Relaxed structures: Pm-3n V3Sn(111) on P63mc CdS(10-10)

2 cells of V3Sn(111) on 3 of CdS(10-10), with [10-1] along [0001]; the film is strained by +3.1% and −3.0% in the plane and +0.3% along its normal. The learned potential PET-MAD placed the film on the substrate, for up to three pairs of terminations. DFT then relaxed up to 6 Å on each side of the interface, with the rest of the substrate held and the rest of the film rigid, and the same atoms of each slab alone.

The interface (36 Cd, 36 S, 18 Sn and 54 V atoms), relaxed in r2SCAN+rVV10:
144
Lattice="0 6.7608 0 -12.4477 0 0 0 0 46.08" pbc="T T F"
S -10.373 4.019 6.636
S -6.224 4.019 6.636
S -2.075 4.019 6.636
Cd -10.37 6.305 7.388
Cd -6.221 6.305 7.388
Cd -2.071 6.305 7.388
Cd -8.298 3.365 7.877
Cd -4.149 3.365 7.877
Cd 0 3.365 7.877
S -12.446 0.775 8.025
S -8.297 0.775 8.025
S -4.147 0.775 8.025
S -8.298 4.176 10.342
S -4.149 4.176 10.342
S 0 4.176 10.342
Cd -8.298 6.713 10.445
Cd -4.149 6.713 10.445
Cd 0 6.713 10.445
S -10.373 0.842 11.569
S -6.224 0.842 11.569
S -2.075 0.842 11.569
Cd -10.373 3.383 11.569
Cd -6.224 3.383 11.569
Cd -2.075 3.383 11.569
Cd -10.373 0.003 13.964
Cd -6.224 0.003 13.964
Cd -2.075 0.003 13.964
S -10.373 4.223 13.964
S -6.224 4.223 13.964
S -2.075 4.223 13.964
S -8.299 0.842 15.162
S -4.149 0.842 15.162
S 0 0.842 15.162
Cd -8.299 3.383 15.162
Cd -4.149 3.383 15.162
Cd 0 3.383 15.162
Cd -8.299 0.003 17.558
Cd -4.149 0.003 17.558
Cd 0 0.003 17.558
S -8.299 4.223 17.558
S -4.149 4.223 17.558
S 0 4.223 17.558
S -10.373 0.842 18.755
S -6.224 0.842 18.755
S -2.075 0.842 18.755
Cd -10.373 3.383 18.755
Cd -6.224 3.383 18.755
Cd -2.075 3.383 18.755
Cd -10.373 0.003 21.151
Cd -6.224 0.003 21.151
Cd -2.075 0.003 21.151
S -10.373 4.223 21.151
S -6.224 4.223 21.151
S -2.075 4.223 21.151
S -8.293 0.867 22.24
Cd -0.007 3.357 22.247
S -0.014 0.847 22.255
Cd -8.28 3.382 22.326
S -4.122 0.778 22.385
Cd -4.163 3.322 22.386
Cd -8.256 0.024 24.63
Cd -0.627 0.169 24.657
S -0.268 4.32 24.654
S -8.195 4.24 24.83
Cd -3.592 0.009 24.935
S -4.142 4.192 24.902
Cd -2.103 2.582 25.106
S -10.544 0.858 25.186
S -6.029 0.893 25.348
Cd -10.5 3.388 25.309
Cd -6.234 3.214 26.425
V -8.497 4.97 27.249
V -9.655 0.544 27.325
V -3.393 3.795 27.296
S -0.311 6.36 27.269
V -6.948 0.311 27.38
V -0.693 3.858 27.371
V -2.242 1.306 27.477
Sn -4.277 6.36 27.996
Sn -10.468 3.125 28.078
V -7.861 2.178 28.701
V -4.654 2.333 28.739
V -6.498 4.755 28.698
V -10.967 5.776 28.701
V -0.181 1.433 28.754
V -1.745 5.503 28.803
Sn -2.163 3.02 29.57
Sn -8.429 6.425 29.561
V -5.864 0.491 30.057
V -10.519 1.314 30.108
V -12.073 3.887 30.125
V -4.28 4.653 30.108
V -2.733 0.468 30.164
V -8.904 3.833 30.174
Sn -6.359 3.046 30.847
Sn -0.156 6.443 30.863
V -3.836 2.24 31.543
V -10.065 5.625 31.549
V -8.442 1.438 31.582
V -0.618 2.245 31.635
V -2.233 4.803 31.59
V -6.869 5.613 31.604
Sn -4.33 6.422 32.249
Sn -10.534 3.047 32.263
V -11.06 0.461 33.006
V -1.748 0.461 32.969
V -6.403 1.332 32.989
V -7.972 3.841 32.969
V -4.836 3.841 33.006
V -0.179 4.712 32.989
Sn -2.257 3.047 33.701
Sn -8.481 6.427 33.701
V -4.342 1.443 34.345
V -12.195 2.216 34.305
V -10.566 4.824 34.345
V -5.971 5.597 34.305
V -8.963 2.212 34.361
V -2.74 5.592 34.361
Sn -6.438 3.042 35.138
Sn -0.214 6.422 35.138
V -10.066 0.389 35.825
V -2.279 1.359 35.844
V -3.842 3.769 35.825
V -8.503 4.74 35.844
V -6.991 0.466 35.889
V -0.767 3.846 35.889
Sn -10.599 3.017 36.307
Sn -4.375 6.397 36.307
V -0.127 1.397 37.276
V -4.929 2.127 37.308
V -8.092 2.285 37.269
V -6.351 4.778 37.276
V -11.152 5.507 37.308
V -1.868 5.665 37.269
Sn -2.32 3.03 38.085
Sn -8.543 6.411 38.085
V -5.86 0.41 38.411
V -2.871 0.374 38.432
V -12.084 3.79 38.411
V -9.095 3.754 38.432
V -10.64 1.404 38.468
V -4.416 4.785 38.468
Sn -6.486 3.068 39.469
Sn -0.263 6.448 39.469

The strained slab of Pm-3n V3Sn(111) alone (18 Sn and 54 V atoms), relaxed in r2SCAN+rVV10:
72
Lattice="0 6.7608 0 -12.4477 0 0 0 0 25.6" pbc="T T F"
V -6.946 0.284 6.837
V -9.577 0.48 6.798
V -2.24 1.551 6.811
V -0.723 3.664 6.838
V -3.356 3.859 6.8
V -8.465 4.933 6.81
Sn -10.478 3.057 7.062
Sn -4.254 6.437 7.062
V -0.241 1.382 7.961
V -7.906 2.141 7.991
V -4.607 2.334 8.044
V -6.466 4.763 7.961
V -1.683 5.521 7.992
V -10.83 5.715 8.044
Sn -2.138 3.039 9.009
Sn -8.362 6.42 9.008
V -5.788 0.489 9.29
V -10.518 1.325 9.302
V -12.012 3.869 9.29
V -4.293 4.705 9.302
V -2.72 0.418 9.362
V -8.943 3.799 9.362
Sn -6.352 3.048 10.107
Sn -0.128 6.428 10.107
V -8.425 1.474 10.908
V -3.85 2.221 10.855
V -2.202 4.854 10.908
V -10.073 5.602 10.854
V -0.579 2.206 10.967
V -6.803 5.587 10.966
Sn -10.525 3.043 11.524
Sn -4.302 6.423 11.524
V -1.731 0.458 12.239
V -7.954 3.838 12.239
V -11.042 0.458 12.277
V -6.385 1.329 12.26
V -4.818 3.838 12.277
V -0.162 4.709 12.26
Sn -2.239 3.044 12.972
Sn -8.463 6.424 12.972
V -4.324 1.44 13.616
V -12.177 2.213 13.576
V -8.946 2.209 13.632
V -10.548 4.821 13.616
V -5.954 5.594 13.576
V -2.722 5.589 13.632
Sn -6.42 3.039 14.409
Sn -0.196 6.419 14.409
V -10.048 0.386 15.096
V -2.262 1.356 15.115
V -3.825 3.766 15.096
V -8.486 4.737 15.115
V -6.973 0.463 15.161
V -0.75 3.844 15.161
Sn -10.582 3.014 15.579
Sn -4.358 6.394 15.579
V -0.109 1.394 16.547
V -8.074 2.282 16.54
V -6.333 4.775 16.547
V -1.85 5.662 16.54
V -4.911 2.124 16.579
V -11.135 5.504 16.579
Sn -2.302 3.027 17.356
Sn -8.526 6.408 17.356
V -5.843 0.407 17.682
V -2.853 0.371 17.703
V -10.622 1.401 17.739
V -12.066 3.787 17.682
V -9.077 3.751 17.703
V -4.398 4.782 17.739
Sn -6.469 3.065 18.74
Sn -0.245 6.445 18.74

The interface (36 Cd, 36 S, 18 Sn and 54 V atoms), relaxed in r2SCAN+rVV10:
144
Lattice="0 6.7608 0 -12.4477 0 0 0 0 46.08" pbc="T T F"
S -10.373 4.019 6.791
S -6.224 4.019 6.791
S -2.075 4.019 6.791
Cd -10.37 6.305 7.543
Cd -6.221 6.305 7.543
Cd -2.071 6.305 7.543
Cd -8.298 3.365 8.031
Cd -4.149 3.365 8.031
Cd 0 3.365 8.031
S -12.446 0.775 8.18
S -8.297 0.775 8.18
S -4.147 0.775 8.18
S -8.298 4.176 10.497
S -4.149 4.176 10.497
S 0 4.176 10.497
Cd -8.298 6.713 10.599
Cd -4.149 6.713 10.599
Cd 0 6.713 10.599
S -10.373 0.842 11.723
S -6.224 0.842 11.723
S -2.075 0.842 11.723
Cd -10.373 3.383 11.723
Cd -6.224 3.383 11.723
Cd -2.075 3.383 11.723
Cd -10.373 0.003 14.119
Cd -6.224 0.003 14.119
Cd -2.075 0.003 14.119
S -10.373 4.223 14.119
S -6.224 4.223 14.119
S -2.075 4.223 14.119
S -8.299 0.842 15.316
S -4.149 0.842 15.316
S 0 0.842 15.316
Cd -8.299 3.383 15.316
Cd -4.149 3.383 15.316
Cd 0 3.383 15.316
Cd -8.299 0.003 17.712
Cd -4.149 0.003 17.712
Cd 0 0.003 17.712
S -8.299 4.223 17.712
S -4.149 4.223 17.712
S 0 4.223 17.712
S -10.373 0.842 18.91
S -6.224 0.842 18.91
S -2.075 0.842 18.91
Cd -10.373 3.383 18.91
Cd -6.224 3.383 18.91
Cd -2.075 3.383 18.91
Cd -10.373 0.003 21.305
Cd -6.224 0.003 21.305
Cd -2.075 0.003 21.305
S -10.373 4.223 21.305
S -6.224 4.223 21.305
S -2.075 4.223 21.305
S -8.279 0.924 22.334
Cd -4.142 3.287 22.401
S -4.139 0.738 22.542
S -0.008 0.941 22.518
Cd -8.31 3.434 22.5
Cd -12.434 3.513 22.666
Cd -8.129 0.004 24.641
S -4.28 3.845 24.846
S -8.534 4.333 24.832
Cd -4.187 6.395 24.78
Cd -12.366 0.367 25.006
S -0.144 4.547 25.033
S -9.961 1.158 25.827
S -6.157 0.902 25.952
Cd -6.507 3.493 26.129
Cd -2.339 3.25 26.42
Cd -10.575 3.789 26.421
S -2.591 6.138 26.778
Sn -0.176 1.79 27.473
Sn -6.254 5.789 27.767
V -9.597 1.471 28.07
V -7.079 1.646 28.249
V -0.779 5.247 28.163
V -8.413 3.937 28.381
V -3.689 4.903 28.412
V -2.481 0.642 28.646
Sn -10.523 5.724 28.836
Sn -4.443 2.329 28.954
V -1.761 3.159 29.425
V -11.025 3.027 29.454
V -7.983 6.587 29.648
V -6.514 3.895 29.72
V -0.271 0.458 29.765
V -4.718 6.48 29.839
Sn -8.559 2.297 30.476
Sn -2.216 5.567 30.553
V -12.061 4.878 30.977
V -9.065 4.881 31.047
V -10.603 0.645 31.062
V -5.998 1.495 31.095
V -2.785 1.472 31.093
V -4.399 4.051 31.102
Sn -0.233 2.338 31.703
Sn -6.493 5.671 31.79
V -8.556 0.524 32.505
V -10.158 3.097 32.475
V -6.95 3.095 32.544
V -3.924 6.469 32.491
V -2.319 3.874 32.566
V -0.688 6.505 32.557
Sn -4.412 2.289 33.203
Sn -10.636 5.67 33.203
V -6.485 0.624 33.917
V -11.142 1.495 33.934
V -1.83 1.495 33.897
V -0.261 4.004 33.917
V -8.054 4.875 33.897
V -4.918 4.875 33.934
Sn -8.562 2.289 34.629
Sn -2.338 5.669 34.629
V -6.072 3.13 35.201
V -12.296 6.51 35.201
V -4.418 0.499 35.253
V -2.81 3.132 35.264
V -10.642 3.88 35.253
V -9.034 6.513 35.264
Sn -0.3 2.299 36.06
Sn -6.524 5.68 36.06
V -2.338 0.581 36.81
V -10.143 1.6 36.796
V -8.562 3.962 36.81
V -3.919 4.98 36.796
V -7.089 1.477 36.858
V -0.865 4.857 36.858
Sn -4.471 2.329 37.156
Sn -10.694 5.709 37.156
V -0.161 0.596 38.233
V -2.01 3.041 38.188
V -11.216 3.242 38.201
V -6.385 3.977 38.233
V -8.234 6.422 38.188
V -4.992 6.622 38.201
Sn -8.613 2.319 39.115
Sn -2.39 5.699 39.115
V -10.8 0.551 39.31
V -5.907 1.509 39.264
V -2.956 1.647 39.273
V -4.576 3.931 39.31
V -12.13 4.889 39.264
V -9.18 5.028 39.273

The strained slab of Pm-3n V3Sn(111) alone (18 Sn and 54 V atoms), relaxed in r2SCAN+rVV10:
72
Lattice="0 6.7608 0 -12.4477 0 0 0 0 25.6" pbc="T T F"
Sn -0.156 2.277 6.986
Sn -6.38 5.668 6.985
V -9.819 1.503 7.846
V -3.603 4.894 7.844
V -2.323 0.486 7.86
V -6.988 1.596 7.899
V -8.526 3.863 7.85
V -0.755 4.97 7.905
Sn -4.337 2.293 8.284
Sn -10.555 5.664 8.284
V -1.792 3.194 9.04
V -8.018 6.578 9.044
V -0.298 0.529 9.068
V -10.977 3.023 9.098
V -6.522 3.916 9.067
V -4.751 6.407 9.098
Sn -8.484 2.302 10.022
Sn -2.26 5.677 10.022
V -5.907 1.482 10.441
V -12.131 4.858 10.441
V -10.597 0.646 10.479
V -2.806 1.525 10.517
V -4.375 4.027 10.484
V -9.028 4.908 10.524
Sn -0.234 2.287 11.198
Sn -6.457 5.671 11.199
V -10.163 3.105 11.934
V -3.939 6.485 11.936
V -8.538 0.49 11.976
V -6.914 3.113 12.02
V -2.314 3.869 11.977
V -0.691 6.492 12.019
Sn -4.407 2.289 12.645
Sn -10.63 5.669 12.645
V -1.825 1.494 13.339
V -8.049 4.874 13.339
V -6.48 0.623 13.359
V -11.136 1.494 13.376
V -0.256 4.003 13.359
V -4.913 4.874 13.376
Sn -8.557 2.288 14.071
Sn -2.333 5.669 14.071
V -6.067 3.129 14.643
V -12.29 6.51 14.643
V -4.413 0.499 14.696
V -2.804 3.132 14.706
V -10.637 3.879 14.696
V -9.028 6.512 14.706
Sn -0.295 2.299 15.503
Sn -6.518 5.679 15.503
V -10.138 1.599 16.238
V -3.914 4.98 16.238
V -2.333 0.581 16.252
V -7.083 1.476 16.3
V -8.557 3.961 16.252
V -0.859 4.857 16.3
Sn -4.465 2.328 16.598
Sn -10.689 5.709 16.598
V -2.005 3.041 17.631
V -11.211 3.241 17.644
V -8.228 6.421 17.631
V -4.987 6.622 17.644
V -0.156 0.596 17.675
V -6.38 3.976 17.675
Sn -8.608 2.318 18.558
Sn -2.384 5.699 18.558
V -5.901 1.508 18.706
V -2.95 1.647 18.715
V -12.125 4.888 18.706
V -9.174 5.027 18.715
V -10.795 0.55 18.752
V -4.571 3.93 18.752
